Relaxed point defects in LaYO3 (Pnma)

Each is one defect in a periodic cell, named by the atoms that it adds and removes. Nearby atoms may have rearranged, and its site needn't be the most stable one. Unless it was free, the lattice is the bulk crystal's, which may come from another functional.

One interstitial F atom (FLa16O48Y16, charge -1), loosely relaxed in r2SCAN:
81
Lattice="0 0 11.7679 -6.0896 -8.5273 5.884 6.0896 -8.5273 5.884" pbc="T T T"
Y -2.955 -4.186 2.955
La -0.221 -1.966 2.963
O 1.239 -3.574 4.137
O -1.584 -3.165 4.37
O -0.459 -6.277 5.153
Y 0.005 -8.456 5.933
La -2.915 -6.69 5.891
Y -0.185 -4.153 5.871
La 3.308 -6.215 5.97
F -2.527 -4.312 6.313
O 0.319 -2.032 6.667
O 1.904 -4.603 6.921
O -4.22 -8.28 6.986
O 1.786 -7.728 7.061
O 4.94 -8.093 7.716
O -1.257 -7.79 7.666
O 3.37 -10.616 7.962
O -2.711 -10.686 8.08
O -0.813 -4.512 8.08
Y -3.056 -4.325 8.678
Y 2.996 -8.531 8.751
La 0.314 -6.328 8.758
La -0.297 -10.819 8.917
Y -2.997 -8.557 8.875
La -0.289 -2.267 8.951
O 2.671 -6.374 9.549
O -3.353 -6.415 9.585
O 1.197 -12.355 9.974
O 1.212 -9.231 9.955
O -4.935 -8.935 9.972
O 1.291 -3.686 10.086
O -1.798 -9.337 10.581
O -1.903 -12.415 10.708
O 4.148 -8.788 10.704
O -1.95 -3.919 10.706
O -0.352 -14.995 10.968
O -0.334 -6.498 11.033
La -3.392 -10.839 11.666
La 2.817 -10.477 11.672
Y -0.034 -8.615 11.733
La 3.312 -6.549 11.798
La -2.755 -6.208 11.813
Y 0.036 -4.34 11.809
Y 0.049 -12.877 11.851
O 0.318 -2.217 12.445
O 0.438 -10.765 12.546
O 1.939 -8.161 12.816
O -4.256 -7.749 12.93
O 1.818 -5.029 12.968
O 1.529 -13.848 13.172
O -1.288 -13.524 13.539
O 4.872 -7.787 13.588
O -1.207 -4.99 13.56
O -1.072 -8.143 13.656
O -2.669 -10.646 13.922
O 3.399 -10.651 13.974
Y -3.076 -8.528 14.63
La 0.251 -15.056 14.686
Y -3.014 -12.751 14.728
Y 3.088 -8.523 14.737
La 0.278 -6.494 14.672
Y 3.002 -4.286 14.687
La -0.277 -10.544 14.79
O -3.383 -6.372 15.399
O 2.649 -6.398 15.477
O 1.243 -12.111 15.827
O -4.861 -9.148 15.849
O 1.118 -8.941 15.814
O -1.772 -11.998 16.427
O 4.258 -9.293 16.452
O -1.951 -8.899 16.582
O -0.376 -14.815 16.988
La 2.735 -10.813 17.504
Y -0.036 -12.704 17.61
La -3.383 -10.55 17.552
Y 6.009 -8.574 17.592
Y 0.032 -16.985 17.722
O 0.339 -10.559 18.41
O 1.923 -13.148 18.728
O -1.075 -13.138 19.558
La 0.334 -14.791 20.499

One interstitial F atom (FLa16O48Y16, charge +1), loosely relaxed in r2SCAN:
81
Lattice="0 0 11.7679 -6.0896 -8.5273 5.884 6.0896 -8.5273 5.884" pbc="T T T"
Y -3.038 -4.297 3.001
La -0.29 -2.166 3.063
O 1.192 -3.715 4.057
O -1.834 -3.718 4.79
O -0.339 -6.445 5.099
Y -6.064 -8.537 5.901
La 3.342 -6.51 5.876
Y 0.049 -4.317 5.885
Y 0.01 -0.025 5.876
La -2.714 -6.4 6.004
O 0.428 -2.177 6.621
O 1.931 -8.11 6.922
O 1.889 -4.968 7.013
O -4.253 -7.886 7.072
O -1.2 -7.978 7.628
O 4.885 -7.91 7.67
O -1.161 -4.935 7.682
O -2.657 -10.744 8
O 3.442 -10.688 8.135
Y -3.023 -8.71 8.737
La 0.296 -6.493 8.71
Y 3.068 -8.528 8.828
Y 3.051 -4.328 8.8
Y -2.916 -4.172 8.766
La -0.256 -10.696 8.937
La -0.229 -2.088 8.874
F -3.104 -6.548 9.473
O 2.662 -6.42 9.575
O -4.871 -9.108 9.937
O 1.15 -9.051 9.884
O 1.249 -12.151 10.047
O 1.248 -3.622 9.982
O -1.813 -9.214 10.545
O -1.855 -12.264 10.64
O 4.261 -9.171 10.603
O -1.794 -3.548 10.591
O -0.342 -14.921 11.048
O -0.425 -6.389 10.956
La 2.746 -10.662 11.629
La -3.303 -10.683 11.658
Y -0.008 -8.517 11.722
Y -0.009 -4.264 11.736
Y 0.014 -12.812 11.794
La 3.353 -6.391 11.845
La -2.77 -6.348 11.962
O 0.342 -10.64 12.492
O 0.346 -2.132 12.549
O 1.877 -7.964 12.833
O -4.207 -7.934 12.884
O 1.846 -4.861 12.878
O 1.899 -13.39 12.958
O -1.216 -7.962 13.532
O -1.26 -4.94 13.501
O 4.972 -8.057 13.626
O -1.038 -13.259 13.724
O -2.725 -10.678 13.942
O 3.479 -10.663 13.877
La 0.296 -14.982 14.602
La 0.298 -6.438 14.606
La -0.41 -10.604 14.694
Y 3.022 -8.573 14.656
Y -3.059 -8.52 14.719
Y 3.054 -4.307 14.69
O 2.672 -6.44 15.403
O -3.388 -6.424 15.512
O 1.109 -9.098 15.727
O -4.925 -9.074 15.828
O 1.351 -11.814 15.956
O 1.518 -13.271 16.056
O -1.856 -12.291 16.536
O -1.86 -9.215 16.467
O 4.17 -8.97 16.564
O -0.42 -15.005 16.897
La -3.348 -10.767 17.493
Y -0.008 -8.604 17.603
Y 0.003 -12.821 17.704
La 2.824 -10.547 17.659
O 0.383 -10.697 18.452
O 1.791 -13.469 18.937
O -1.189 -13.464 19.446
La 0.294 -14.985 20.514

One interstitial F atom (FLa16O48Y16, atomic moments summing to 0.9 μB), loosely relaxed in r2SCAN:
81
Lattice="0 0 11.7679 -6.0896 -8.5273 5.884 6.0896 -8.5273 5.884" pbc="T T T"
Y -2.988 -4.331 3.004
La -0.279 -1.94 3.031
O 1.242 -3.476 4.1
O -1.915 -3.787 4.866
O -0.347 -6.384 5.117
Y 0.044 -4.249 5.84
La 3.35 -6.471 5.906
La -2.719 -6.366 6
O 0.421 -2.1 6.616
O 2.007 -8.17 6.875
O -4.223 -7.9 7.038
O 1.869 -4.923 6.962
O -1.157 -7.875 7.594
O 4.967 -8.19 7.745
O -1.091 -4.633 7.754
O -2.661 -10.679 7.985
O 3.449 -10.74 8.172
Y -2.945 -8.645 8.713
Y 2.995 -8.547 8.845
La 0.175 -6.28 8.799
Y 3.06 -4.353 8.767
La -0.253 -10.841 8.883
La -0.262 -2.27 8.869
F -2.555 -6.456 9.296
O 2.582 -6.462 9.541
O -4.879 -8.79 9.899
O 1.159 -3.836 9.94
O 1.18 -12.345 9.998
O 1.219 -9.278 9.975
O -1.823 -9.211 10.543
O -1.858 -12.26 10.646
O 4.258 -9.18 10.613
O -1.827 -3.649 10.664
O -0.357 -14.969 11.01
O -0.363 -6.426 11.072
La 2.728 -10.669 11.648
La -3.304 -10.677 11.659
Y -0.016 -8.571 11.703
Y -0.005 -12.854 11.826
La 3.291 -6.393 11.828
La -2.826 -6.268 11.841
Y -0.017 -4.284 11.832
O 0.338 -10.71 12.519
O 0.361 -2.153 12.549
O 1.868 -8 12.839
O -4.229 -7.857 12.896
O 1.892 -4.792 12.867
O 1.841 -13.438 13.014
O -1.246 -13.603 13.529
O -1.281 -5.061 13.517
O -1.153 -8.196 13.618
O 4.896 -7.842 13.575
O -2.744 -10.725 13.938
O 3.447 -10.624 13.907
La 0.273 -15.074 14.616
La 0.291 -6.589 14.624
Y 3.025 -12.681 14.732
La -0.396 -10.464 14.739
Y -3.123 -8.536 14.713
Y 3.079 -8.537 14.665
Y 3.015 -4.254 14.7
O 2.675 -6.369 15.41
O -3.412 -6.467 15.538
O 1.055 -8.835 15.671
O 1.335 -11.648 15.936
O -4.861 -9.301 15.876
O 1.638 -13.755 16.172
O -1.82 -12.245 16.44
O -1.862 -9.168 16.491
O 4.214 -9.045 16.522
O -0.593 -14.978 16.898
La -3.328 -10.766 17.475
Y 0.071 -12.82 17.554
Y -6.042 -8.558 17.604
Y 0.011 -8.56 17.648
Y -0.02 -17.019 17.694
La 2.827 -10.566 17.682
O 0.391 -10.669 18.416
O 1.799 -13.401 18.939
O -1.122 -13.229 19.476
La 0.283 -14.8 20.494

One interstitial C atom (CLa16O48Y16, charge +2), loosely relaxed in r2SCAN:
81
Lattice="0 0 11.7679 -6.0896 -8.5273 5.884 6.0896 -8.5273 5.884" pbc="T T T"
Y 0.001 -0.01 0.017
La -0.284 -1.942 3.067
O 1.206 -3.511 4.081
O -1.892 -3.652 4.791
O -0.371 -6.385 5.095
La 3.363 -6.452 5.848
Y -0.014 -4.23 5.799
La -2.781 -6.344 5.974
O 0.367 -2.122 6.583
O 1.822 -7.979 6.971
O 1.812 -4.928 6.98
O -4.292 -7.824 7.112
O -1.357 -7.874 7.34
O -1.175 -4.778 7.681
O 4.956 -8.061 7.794
O -2.683 -10.667 8.027
O 3.415 -10.669 8.072
La 0.367 -6.441 8.345
Y -2.946 -8.619 8.722
Y 3.001 -8.529 8.832
Y 3.029 -4.343 8.795
Y 3.065 -12.737 8.897
La -0.283 -10.836 8.886
La -0.212 -2.199 8.858
O 2.558 -6.446 9.58
C -1.695 -6.648 9.836
O -4.869 -8.87 9.938
O -2.935 -6.234 9.945
O 1.2 -12.278 10.043
O 1.185 -9.238 9.966
O 1.168 -3.726 9.97
O -1.813 -9.284 10.54
O -1.764 -3.372 10.545
O 4.217 -9.099 10.62
O -1.903 -12.325 10.67
O -0.862 -6.306 10.826
O -0.311 -14.934 11.063
La -3.342 -10.705 11.642
La 2.72 -10.623 11.625
Y -0.048 -8.638 11.724
Y -0.017 -12.821 11.838
Y 6.049 -8.491 11.793
La 3.339 -6.332 11.821
Y -0.093 -4.169 11.787
La -2.897 -6.453 12.414
O 0.334 -10.655 12.544
O 0.322 -2.137 12.58
O 1.749 -7.829 12.832
O 1.85 -4.764 12.801
O 1.838 -13.409 13.046
O -4.419 -7.98 13.12
O -1.305 -7.987 13.489
O 4.792 -7.755 13.494
O -1.274 -4.984 13.516
O -1.199 -13.484 13.609
O -2.734 -10.747 13.924
O 3.434 -10.572 13.888
La 0.303 -15.008 14.6
Y 3.025 -8.483 14.636
La 0.266 -6.523 14.614
Y 3.066 -12.585 14.693
Y 2.976 -4.254 14.689
La -0.343 -10.704 14.806
Y -3.108 -8.66 14.803
O -3.343 -6.444 15.388
O 2.613 -6.354 15.406
O 1.05 -8.981 15.632
O 1.266 -12.126 15.905
O -4.887 -9.256 15.96
O -1.816 -9.36 16.42
O -1.903 -12.367 16.53
O 4.082 -8.829 16.602
O -0.291 -14.899 16.89
La -3.374 -10.829 17.532
Y -0.05 -8.594 17.54
Y 0.015 -12.783 17.64
La 2.764 -10.535 17.588
O 0.393 -10.65 18.387
O 1.745 -13.372 18.957
O -1.139 -13.214 19.535
La 0.244 -14.852 20.542

One interstitial C atom (CLa16O48Y16, charge +4), loosely relaxed in r2SCAN:
81
Lattice="0 0 11.7679 -6.0896 -8.5273 5.884 6.0896 -8.5273 5.884" pbc="T T T"
La -0.187 -2.164 2.862
O 1.041 -3.863 3.952
O -0.329 -6.412 5.104
O -2.122 -3.808 5.398
La -2.679 -6.707 5.812
Y 0.164 -4.325 5.875
Y -0.006 -0.114 5.883
La 3.417 -6.35 5.955
C -2.501 -3.993 6.726
O 0.467 -2.226 6.652
O 1.952 -8.011 6.922
O -4.231 -7.919 7.047
O 1.823 -4.973 7.094
O -1.567 -4.899 7.367
O 4.897 -7.813 7.628
O -1.096 -8.066 7.71
O -2.715 -10.69 8.083
O 3.455 -10.604 8.282
La -0.331 -10.455 8.839
Y 3.131 -8.424 8.768
La 0.374 -6.575 8.762
Y 3.023 -4.238 8.841
Y 2.949 -12.747 8.887
Y -3.087 -8.526 8.85
La -0.251 -1.99 8.926
Y -3.091 -4.423 9.139
O 2.717 -6.343 9.571
O -3.462 -6.464 9.663
O 1.092 -8.81 9.865
O 1.198 -11.898 9.992
O -4.901 -9.211 9.966
O 1.215 -3.551 9.961
O -1.857 -9.128 10.622
O -1.844 -3.504 10.584
O -1.954 -12.34 10.73
O 4.161 -8.897 10.674
O -0.456 -6.314 10.935
O -0.274 -14.852 10.99
La 2.47 -10.263 11.464
Y 0.005 -12.724 11.689
La -3.281 -10.633 11.694
Y 0.007 -4.237 11.7
Y 0.031 -16.973 11.762
Y -0.119 -8.409 11.802
La 3.358 -6.428 11.835
La -2.822 -6.403 11.992
O 0.376 -2.078 12.439
O 0.277 -10.584 12.496
O 2.309 -13.098 12.696
O 1.914 -8.108 12.817
O -4.252 -7.973 12.909
O 1.805 -4.905 12.901
O 3.601 -11.327 13.379
O -1.274 -7.704 13.517
O -1.03 -13.227 13.643
O 4.951 -8.278 13.696
O -1.178 -4.577 13.655
O -2.644 -10.636 13.96
La 0.26 -6.183 14.595
Y -3.004 -8.549 14.674
La 0.192 -14.9 14.792
La -0.303 -10.834 14.766
Y 2.983 -8.423 14.775
O -3.393 -6.355 15.399
O 2.648 -6.425 15.473
O 1.065 -12.481 15.772
O 1.301 -9.39 15.848
O -4.909 -8.959 15.799
O -1.857 -12.195 16.538
O 4.233 -9.067 16.505
O -1.906 -8.985 16.579
O -0.343 -14.97 17.024
La -3.327 -10.655 17.553
Y 0.091 -8.559 17.558
Y -0.028 -12.789 17.737
La 2.822 -10.53 17.698
O 0.404 -10.66 18.399
O 1.856 -13.323 18.868
O -1.249 -13.551 19.44
La 0.294 -15.08 20.464
Y -3.01 -12.813 20.564

One interstitial C atom (CLa16O48Y16, atomic moments summing to 1.3 μB), loosely relaxed in r2SCAN:
81
Lattice="0 0 11.7679 -6.0896 -8.5273 5.884 6.0896 -8.5273 5.884" pbc="T T T"
La -0.333 -2.033 3.046
Y -3 -4.263 3.06
O 1.233 -3.57 4.061
O -1.801 -3.493 4.744
O -0.406 -6.327 5.145
Y -0.021 -4.221 5.843
Y 0.034 -8.495 5.911
La 3.355 -6.307 5.922
La -2.782 -6.54 6.03
O 0.399 -2.053 6.604
O -4.185 -8.165 6.934
O 1.953 -4.65 6.913
O 1.845 -7.825 6.99
O -1.228 -7.888 7.646
O 4.9 -8.163 7.685
O -1.09 -4.628 7.765
O -2.635 -10.77 7.95
O 3.381 -10.677 8.161
La -0.249 -10.846 8.85
Y -2.995 -8.768 8.779
Y 2.95 -8.51 8.776
La 0.149 -6.323 8.801
La -0.27 -2.261 8.875
C -3.12 -6.496 9.515
O 2.578 -6.409 9.54
O -4.977 -8.912 9.86
O 1.172 -12.345 10
O 1.189 -9.241 9.953
O 1.21 -3.761 9.978
O -3.991 -5.759 10.159
O -1.787 -9.429 10.528
O -1.809 -3.723 10.628
O -1.896 -12.461 10.694
O 4.181 -8.93 10.651
O -0.316 -15.008 11.043
O -0.328 -6.467 11.079
La 2.743 -10.493 11.639
La -3.317 -10.863 11.71
Y -0.057 -8.63 11.707
Y -0.034 -0.094 11.703
Y 0.042 -12.847 11.849
La 3.304 -6.53 11.789
Y 0.05 -4.295 11.815
La -2.627 -6.314 12.138
O 0.351 -10.733 12.572
O 0.346 -2.204 12.56
O 1.907 -8.15 12.791
O 1.867 -4.984 12.909
O 1.814 -13.561 13.03
O -4.297 -7.761 12.982
O -1.225 -8.011 13.545
O 4.873 -7.797 13.543
O -1.233 -13.578 13.552
O -1.203 -4.931 13.6
O 3.464 -10.598 13.874
O -2.696 -10.682 13.971
La 0.232 -15.155 14.562
Y -3.002 -12.837 14.722
Y 2.989 -12.609 14.67
Y -3.117 -8.55 14.706
Y 3.082 -8.528 14.703
La 0.32 -6.521 14.667
Y 3.036 -4.3 14.654
La -0.332 -10.495 14.839
O 2.705 -6.395 15.423
O -3.389 -6.419 15.484
O 1.036 -8.767 15.687
O -4.891 -9.257 15.843
O 1.294 -11.753 15.911
O -1.762 -12.093 16.436
O 4.222 -9.213 16.468
O -1.894 -9.023 16.533
O -0.49 -14.878 16.838
Y 0.075 -12.798 17.538
La -3.339 -10.644 17.485
La 2.816 -10.751 17.641
Y 0.035 -16.985 17.679
O 0.414 -10.6 18.391
O 1.945 -13.199 18.807
O -1.031 -13.192 19.494
La 0.292 -14.819 20.527

One interstitial C atom (CLa16O48Y16, charge +1, atomic moments summing to 0.6 μB), loosely relaxed in r2SCAN:
81
Lattice="0 0 11.7679 -6.0896 -8.5273 5.884 6.0896 -8.5273 5.884" pbc="T T T"
La -0.214 -1.952 2.89
O 1.211 -3.562 4.114
O -1.964 -3.965 4.892
O 0.001 -6.4 5.161
La 2.865 -6.414 5.648
La -2.356 -6.393 5.716
Y 0.032 -4.127 5.92
Y -0.024 -0.045 5.932
O 0.393 -2.104 6.729
O 1.874 -7.994 7.032
O 1.873 -4.827 7.032
O -4.196 -7.554 7.082
O -1.128 -7.899 7.687
O -1.125 -4.884 7.692
O 5.094 -8.134 7.897
O -2.75 -10.574 8.02
O 3.455 -10.665 8.077
La 0.354 -6.393 8.688
Y -3.092 -12.703 8.771
Y 3.077 -8.535 8.835
Y -2.972 -8.438 8.848
Y -2.972 -4.346 8.853
La -0.316 -10.757 9.003
La -0.318 -2.037 9
O 2.78 -6.398 9.606
O -3.386 -6.391 9.702
O 1.233 -3.562 9.944
O 1.119 -12.409 9.957
O 1.24 -9.235 9.951
O -4.882 -9.002 9.96
O -1.907 -12.148 10.625
O 4.262 -9.22 10.636
O -1.816 -9.133 10.573
O -1.818 -3.634 10.575
O -0.967 -14.916 10.734
O -0.274 -6.393 10.996
La 2.706 -10.699 11.617
Y -0.156 -16.825 11.717
Y -0.16 -13.013 11.717
La -3.321 -10.599 11.676
Y 0.026 -8.553 11.71
Y 0.018 -4.237 11.71
La -2.725 -6.406 11.948
La 3.302 -6.376 11.922
O 0.387 -10.792 12.415
O 0.374 -1.99 12.407
C 1.284 -14.917 12.475
O 1.894 -8.058 12.795
O 1.909 -4.682 12.783
O -4.201 -7.987 12.873
O 1.894 -13.757 12.969
O -1.173 -7.992 13.512
O -1.172 -4.821 13.511
O 4.921 -8.013 13.646
O -0.991 -13.177 13.784
O 3.338 -10.739 13.897
O -2.633 -10.663 13.961
Y 2.994 -8.613 14.64
La 0.204 -6.409 14.56
Y -3.012 -12.788 14.713
La -0.211 -10.837 14.659
Y -3.038 -8.56 14.689
La 0.215 -14.922 14.891
O 2.5 -6.39 15.131
O -3.19 -6.4 15.297
O -4.983 -8.903 15.831
O 1.212 -12.307 15.851
O 1.204 -9.207 15.873
O -1.84 -12.124 16.533
O 4.165 -9.136 16.517
O -1.968 -8.841 16.658
O -0.441 -14.926 17.105
La -3.389 -10.642 17.514
La 2.763 -10.693 17.563
Y -0.019 -12.748 17.701
Y 0.021 -8.673 17.687
O 0.389 -10.691 18.496
O 1.885 -13.355 18.764
O -1.168 -13.306 19.531
La 0.294 -14.922 20.468
Y 3.057 -12.769 20.568

One interstitial C atom (CLa16O48Y16, charge +3, atomic moments summing to 0.7 μB), loosely relaxed in r2SCAN:
81
Lattice="0 0 11.7679 -6.0896 -8.5273 5.884 6.0896 -8.5273 5.884" pbc="T T T"
La -0.338 -1.938 2.935
O 1.206 -3.329 4.134
O -1.999 -3.896 4.861
O -0.356 -6.385 5.125
Y 0.025 -4.233 5.837
Y -0.024 -8.512 5.901
La 3.293 -6.474 5.904
La -2.725 -6.24 5.921
Y -0.097 -0.149 6.103
O 0.34 -2.173 6.701
O 1.962 -8.127 6.932
O -4.251 -7.827 7.023
O 1.794 -4.956 7.023
O -1.202 -7.752 7.646
O 4.961 -8.21 7.68
O -1.197 -4.717 7.757
O -2.699 -10.58 8.009
O 3.478 -10.752 8.091
Y -2.905 -8.534 8.678
La 0.317 -6.242 8.738
Y 3.071 -4.347 8.788
Y -3.118 -12.683 8.869
La -0.283 -10.79 8.861
Y 3.013 -8.564 8.854
La -0.308 -2.349 8.976
O 2.724 -6.487 9.586
O -3.741 -6.417 9.754
O 1.118 -12.399 9.875
O 1.132 -3.931 9.927
O 1.248 -9.304 9.981
O -4.898 -8.412 9.995
C -4.694 -7.125 10.473
O -1.842 -12.061 10.578
O 4.337 -9.224 10.602
O -1.944 -8.987 10.643
O -1.834 -3.557 10.609
O -0.432 -6.411 10.981
O -0.32 -14.932 11.137
La 2.74 -10.729 11.645
Y -0.073 -12.703 11.722
Y 0.048 -8.536 11.681
La -3.271 -10.565 11.81
Y -0.076 -4.316 11.813
La 3.293 -6.247 11.877
La -2.649 -6.612 12.131
O 0.37 -10.641 12.488
O 0.355 -2.171 12.522
O -4.17 -8.286 12.929
O 1.82 -7.819 12.869
O 1.896 -4.706 12.857
O 1.786 -13.337 12.962
O -1.352 -13.489 13.369
O 4.828 -7.637 13.438
O -1.174 -8.111 13.591
O -1.228 -5.056 13.565
O 3.387 -10.6 13.914
O -2.62 -10.767 14.03
La 0.215 -14.954 14.099
Y 3.078 -8.466 14.622
La 0.307 -6.565 14.642
Y -3.013 -4.318 14.678
Y 2.976 -12.679 14.758
La -0.246 -10.498 14.764
Y -3.08 -8.636 14.834
O -3.427 -6.494 15.45
O 2.692 -6.29 15.418
O 1.144 -8.861 15.752
O 1.268 -11.939 15.92
O -4.815 -9.422 15.923
O 4.254 -9.007 16.432
O -1.783 -9.316 16.529
O -1.877 -12.578 16.592
O 0.238 -15 16.664
La -3.338 -10.871 17.522
Y -6.029 -8.605 17.537
Y 0.117 -12.734 17.633
La 2.794 -10.496 17.57
O 0.423 -10.659 18.407
O 1.809 -13.578 18.845
O -1.125 -13.153 19.499
La 0.261 -14.719 20.575

One interstitial N atom (La16NO48Y16, charge -3), loosely relaxed in r2SCAN:
81
Lattice="0 0 11.7679 -6.0896 -8.5273 5.884 6.0896 -8.5273 5.884" pbc="T T T"
La -0.125 -1.943 2.902
Y -2.936 -4.169 3.026
O 1.265 -3.547 4.136
O -1.483 -3.029 4.252
O -0.42 -6.301 5.105
Y -0.005 -8.431 5.919
La -2.948 -6.553 5.876
Y -0.321 -4.162 5.871
La 3.31 -6.206 5.992
N -2.632 -4.31 6.211
O 0.26 -2.039 6.698
O 1.901 -4.606 6.932
O -4.222 -8.326 7.007
O 1.798 -7.737 7.068
O 4.945 -8.125 7.714
O -1.225 -7.818 7.688
O 3.311 -10.626 7.935
O -2.733 -10.679 8.087
O -0.762 -4.521 8.151
Y -3.052 -4.344 8.554
Y 3.003 -8.571 8.771
La 0.341 -6.363 8.774
La -0.318 -10.783 8.889
Y -2.991 -8.53 8.873
La -0.304 -2.302 8.991
O 2.703 -6.379 9.547
O -3.329 -6.415 9.594
O 1.07 -12.41 9.836
O 1.162 -9.18 9.901
O -4.92 -8.921 10.005
O 1.322 -3.702 10.11
O -1.807 -9.342 10.597
O -1.906 -12.422 10.733
O 4.141 -8.721 10.733
O -1.932 -3.915 10.717
O -0.311 -14.981 10.94
O -0.319 -6.51 11.054
La -3.433 -10.858 11.663
Y -0.007 -8.647 11.735
La 2.915 -10.611 11.752
La 3.317 -6.544 11.812
La -2.755 -6.203 11.818
Y 0.032 -4.347 11.806
Y 0.102 -12.886 11.85
O 0.312 -2.217 12.37
O 0.465 -10.778 12.555
O 1.879 -8.053 12.904
O -4.254 -7.767 12.921
O 1.809 -5.006 12.989
O 1.393 -13.96 13.269
O -1.315 -13.528 13.508
O -1.076 -8.151 13.642
O 4.862 -7.766 13.595
O -1.212 -4.98 13.569
O -2.68 -10.654 13.914
O 3.413 -10.619 14.093
Y -3.071 -8.526 14.631
La 0.303 -6.505 14.627
La 0.193 -15.084 14.739
Y -3.015 -12.752 14.718
Y 3.006 -4.282 14.706
La -0.287 -10.543 14.814
Y 3.099 -8.499 14.759
O -3.386 -6.374 15.332
O 2.657 -6.382 15.495
O 1.225 -12.112 15.817
O 1.136 -8.953 15.824
O -4.836 -9.171 15.854
O -1.767 -12.024 16.417
O 4.262 -9.243 16.49
O -1.884 -8.994 16.514
O -0.356 -14.81 17.054
La 2.742 -10.814 17.466
La -3.372 -10.541 17.544
Y -0.024 -12.691 17.605
Y 6.042 -8.538 17.582
Y 0.015 -17.003 17.747
O 0.321 -10.552 18.385
O 1.928 -13.155 18.735
O -1.113 -13.119 19.521
La 0.359 -14.726 20.462

One interstitial N atom (La16NO48Y16, charge -1), loosely relaxed in r2SCAN:
81
Lattice="0 0 11.7679 -6.0896 -8.5273 5.884 6.0896 -8.5273 5.884" pbc="T T T"
La -0.302 -1.96 3.023
O 1.235 -3.473 4.104
O -1.89 -3.773 4.748
O -0.341 -6.341 5.025
Y 0.036 -4.241 5.819
La 3.363 -6.491 5.93
La -2.794 -6.294 5.906
Y -0.041 -8.464 5.956
O 0.376 -2.092 6.601
O 2.01 -8.131 6.877
O 1.856 -4.931 6.986
O -4.305 -7.805 7.056
N -1.389 -7.39 7.482
O 4.952 -8.141 7.75
O -1.072 -4.444 7.778
O 3.394 -10.719 8.037
O -2.664 -10.56 8.058
O -0.62 -8.394 8.297
Y -3.071 -12.704 8.849
La -0.231 -10.829 8.811
Y -2.951 -8.438 8.798
La 0.265 -6.126 8.783
Y 2.975 -8.579 8.854
La -0.301 -2.252 8.869
O 2.662 -6.46 9.556
O -3.444 -6.284 9.636
O 1.16 -12.438 9.9
O -4.96 -8.887 9.874
O 1.135 -3.852 9.89
O 1.329 -9.419 10.11
O -1.821 -12.07 10.61
O 4.265 -9.203 10.598
O -1.827 -3.543 10.622
O -2.048 -8.844 10.839
O -0.341 -14.919 10.994
O -0.352 -6.38 11.043
La 2.757 -10.753 11.685
La -3.356 -10.555 11.681
Y 0.03 -8.55 11.697
Y -0.031 -12.785 11.79
Y 6.051 -8.489 11.776
La 3.335 -6.27 11.819
Y -0.045 -4.239 11.806
La -2.747 -6.521 11.857
O 0.348 -10.66 12.538
O 0.367 -2.122 12.531
O 1.944 -4.657 12.826
O 1.922 -13.217 12.856
O -4.248 -8.025 12.93
O 1.83 -7.822 12.87
O -1.222 -13.559 13.505
O 4.845 -7.732 13.487
O -1.207 -5.002 13.526
O -1.106 -8.147 13.649
O -2.685 -10.726 13.945
O 3.386 -10.553 13.969
La 0.308 -15.075 14.609
Y -2.988 -12.837 14.646
Y 3.079 -8.445 14.642
La 0.307 -6.529 14.603
Y -2.991 -4.299 14.646
Y 3.011 -12.727 14.742
Y -3.076 -8.585 14.745
La -0.282 -10.472 14.792
O -3.4 -6.463 15.405
O 2.706 -6.291 15.434
O 1.127 -8.872 15.776
O 1.226 -12.008 15.851
O -4.835 -9.292 15.914
O -1.918 -12.347 16.543
O -1.825 -9.208 16.517
O 4.207 -8.94 16.507
O -0.388 -14.903 16.87
La 2.744 -10.495 17.538
Y 0.055 -12.782 17.569
La -3.339 -10.761 17.563
Y -6.049 -8.535 17.613
O 0.389 -10.662 18.321
O 1.826 -13.463 18.783
O -1.104 -13.151 19.502
La 0.311 -14.784 20.482

One interstitial N atom (La16NO48Y16, charge +1, atomic moments summing to 1.5 μB), loosely relaxed in r2SCAN:
81
Lattice="0 0 11.7679 -6.0896 -8.5273 5.884 6.0896 -8.5273 5.884" pbc="T T T"
La -0.331 -2.041 3.043
Y -3 -4.247 3.053
O 1.24 -3.552 4.069
O -1.798 -3.471 4.728
O -0.401 -6.33 5.141
Y -0.025 -4.214 5.836
Y 0.018 -8.505 5.911
La 3.342 -6.297 5.942
La -2.778 -6.523 6.011
O 0.392 -2.05 6.603
O 1.931 -4.642 6.925
O -4.236 -8.078 6.997
O 1.771 -7.76 7.042
O 4.845 -8.099 7.637
O -1.269 -7.877 7.638
O -1.161 -4.708 7.714
O -2.648 -10.768 7.949
O 3.396 -10.67 8.136
Y -3.017 -8.813 8.742
La 0.203 -6.335 8.746
Y 2.941 -8.515 8.759
Y 3.072 -4.301 8.837
La -0.247 -10.846 8.864
La -0.264 -2.229 8.877
N -2.909 -6.503 9.446
O 2.608 -6.406 9.545
O -4.98 -8.86 9.831
O 1.181 -9.229 9.946
O 1.189 -12.329 10.008
O 1.198 -3.743 9.972
O -3.864 -5.969 10.074
O -1.816 -9.37 10.529
O 4.189 -8.903 10.631
O -1.828 -3.768 10.599
O -1.902 -12.438 10.704
O -0.331 -14.999 11.032
O -0.365 -6.472 11.04
La 2.742 -10.464 11.621
La -3.305 -10.845 11.733
Y -0.053 -8.623 11.707
Y -0.044 -0.085 11.703
Y 0.038 -12.842 11.843
La 3.324 -6.522 11.783
Y 0.05 -4.308 11.805
La -2.589 -6.33 12.222
O 0.333 -2.201 12.548
O 0.352 -10.731 12.566
O 1.924 -8.148 12.769
O 1.882 -4.971 12.887
O -4.275 -7.784 12.984
O 1.787 -13.603 13.076
O -1.257 -13.544 13.538
O 4.883 -7.81 13.543
O -1.216 -8.006 13.556
O -1.189 -4.935 13.605
O 3.449 -10.599 13.869
O -2.685 -10.678 13.991
La 0.152 -15.122 14.541
Y 2.99 -12.572 14.626
Y -3.105 -8.553 14.727
Y 3.084 -8.521 14.698
La 0.322 -6.526 14.691
Y 3.031 -4.308 14.664
La -0.325 -10.526 14.828
O 2.698 -6.399 15.431
O -3.382 -6.409 15.461
O 1.036 -8.801 15.688
O 1.277 -11.907 15.897
O -4.891 -9.239 15.851
O 4.237 -9.253 16.444
O -1.782 -12.114 16.45
O -1.907 -9.047 16.552
O -0.415 -14.856 16.854
La -3.36 -10.683 17.469
Y 0.036 -12.774 17.586
La 2.826 -10.804 17.632
Y 0.051 -16.974 17.675
O 0.428 -10.598 18.393
O 1.976 -13.196 18.767
O -1.013 -13.165 19.548
La 0.294 -14.836 20.536
